Relaxed crystal structures

Cu4Zn3Sn (Im-3m), relaxed in r2SCAN:
{"group": "Im-3m", "cell": {"a": 6.022}, "sites": [["Sn", "2a", 0, 0, 0], ["Zn", "6b", 0, 0.5, 0.5], ["Cu", "8c", 0.25, 0.25, 0.25]]}

Cu9Zn7Ga2 (P-31m), relaxed in r2SCAN:
{"group": "P-31m", "cell": {"a": 7.17, "c": 5.075}, "sites": [["Zn", "1a", 0, 0, 0], ["Ga", "2c", "1/3", "2/3", 0], ["Zn", "6k", 0.3307, 0, 0.3389], ["Cu", "1b", 0, 0, 0.5], ["Cu", "2d", "1/3", "2/3", 0.5], ["Cu", "6k", 0.334, 0, 0.8372]]}

MgCu5Cd4 (P4/m), relaxed in r2SCAN:
{"group": "P4/m", "cell": {"a": 6.967, "c": 3.201}, "sites": [["Mg", "1a", 0, 0, 0], ["Cd", "4j", 0.1984, 0.3974, 0], ["Cu", "4k", 0.2962, 0.0998, 0.5], ["Cu", "1d", 0.5, 0.5, 0.5]]}

MgCu5Cd4 (P4/mmm), relaxed in r2SCAN:
{"group": "P4/mmm", "cell": {"a": 3.164, "c": 15.535}, "sites": [["Mg", "1a", 0, 0, 0], ["Cu", "2h", 0.5, 0.5, 0.0957], ["Cd", "2g", 0, 0, 0.1968], ["Cu", "2h", 0.5, 0.5, 0.2983], ["Cd", "2g", 0, 0, 0.3989], ["Cu", "1d", 0.5, 0.5, 0.5]]}

PdCu4Cd4In (R3m), relaxed in r2SCAN:
{"group": "R3m", "cell": {"a": 4.494, "c": 27.623}, "sites": [["In", "3a", 0, 0, 0], ["Cu", "3a", 0, 0, 0.1001], ["Cd", "3a", 0, 0, 0.1987], ["Pd", "3a", 0, 0, 0.3011], ["Cd", "3a", 0, 0, 0.4021], ["Cu", "3a", 0, 0, 0.4989], ["Cd", "3a", 0, 0, 0.5963], ["Cu", "3a", 0, 0, 0.6991], ["Cd", "3a", 0, 0, 0.7995], ["Cu", "3a", 0, 0, 0.8986]]}

Mg4Cu20CdZn15 (R-3m), relaxed in r2SCAN:
{"group": "R-3m", "cell": {"a": 8.382, "c": 25.712}, "sites": [["Cd", "3a", 0, 0, 0], ["Mg", "6c", 0, 0, 0.2004], ["Mg", "6c", 0, 0, 0.4004], ["Cu", "6c", 0, 0, 0.1015], ["Cu", "6c", 0, 0, 0.3005], ["Cu", "3b", 0, 0, 0.5], ["Zn", "9e", 0.5, 0, 0], ["Zn", "18h", 0.4996, 0.5004, 0.1996], ["Zn", "18h", 0.4992, 0.5008, 0.4004], ["Cu", "18h", 0.4997, 0.5003, 0.0996], ["Cu", "18h", 0.4981, 0.5019, 0.2995], ["Cu", "9d", 0.5, 0, 0.5]]}

CaMg3Cu20CdZn15 (R3m), relaxed in r2SCAN:
{"group": "R3m", "cell": {"a": 8.439, "c": 25.892}, "sites": [["Cd", "3a", 0, 0, -0.0032], ["Ca", "3a", 0, 0, 0.2008], ["Mg", "3a", 0, 0, 0.403], ["Mg", "3a", 0, 0, 0.6019], ["Mg", "3a", 0, 0, 0.797], ["Cu", "3a", 0, 0, 0.0968], ["Cu", "3a", 0, 0, 0.3051], ["Cu", "3a", 0, 0, 0.5025], ["Cu", "3a", 0, 0, 0.6993], ["Cu", "3a", 0, 0, 0.8955], ["Zn", "9b", 0.4989, 0.5011, 0.0006], ["Zn", "9b", 0.4993, 0.5007, 0.1998], ["Zn", "9b", 0.5001, 0.4999, 0.4003], ["Zn", "9b", 0.4979, 0.5021, 0.6003], ["Zn", "9b", 0.5026, 0.4974, 0.8003], ["Cu", "9b", 0.5005, 0.4995, 0.099], ["Cu", "9b", 0.4968, 0.5032, 0.3009], ["Cu", "9b", 0.4927, 0.5073, 0.4986], ["Cu", "9b", 0.5012, 0.4988, 0.7009], ["Cu", "9b", 0.5072, 0.4928, 0.9024]]}

Mg4Cu15Ag5CdZn15 (R-3m), relaxed in r2SCAN:
{"group": "R-3m", "cell": {"a": 8.556, "c": 26.265}, "sites": [["Cd", "3a", 0, 0, 0], ["Mg", "6c", 0, 0, 0.2008], ["Mg", "6c", 0, 0, 0.4002], ["Ag", "6c", 0, 0, 0.1023], ["Ag", "6c", 0, 0, 0.3005], ["Ag", "3b", 0, 0, 0.5], ["Zn", "9e", 0.5, 0, 0], ["Zn", "18h", 0.4994, 0.5006, 0.1996], ["Zn", "18h", 0.4996, 0.5004, 0.4006], ["Cu", "18h", 0.4997, 0.5003, 0.0994], ["Cu", "18h", 0.4987, 0.5013, 0.2996], ["Cu", "9d", 0.5, 0, 0.5]]}
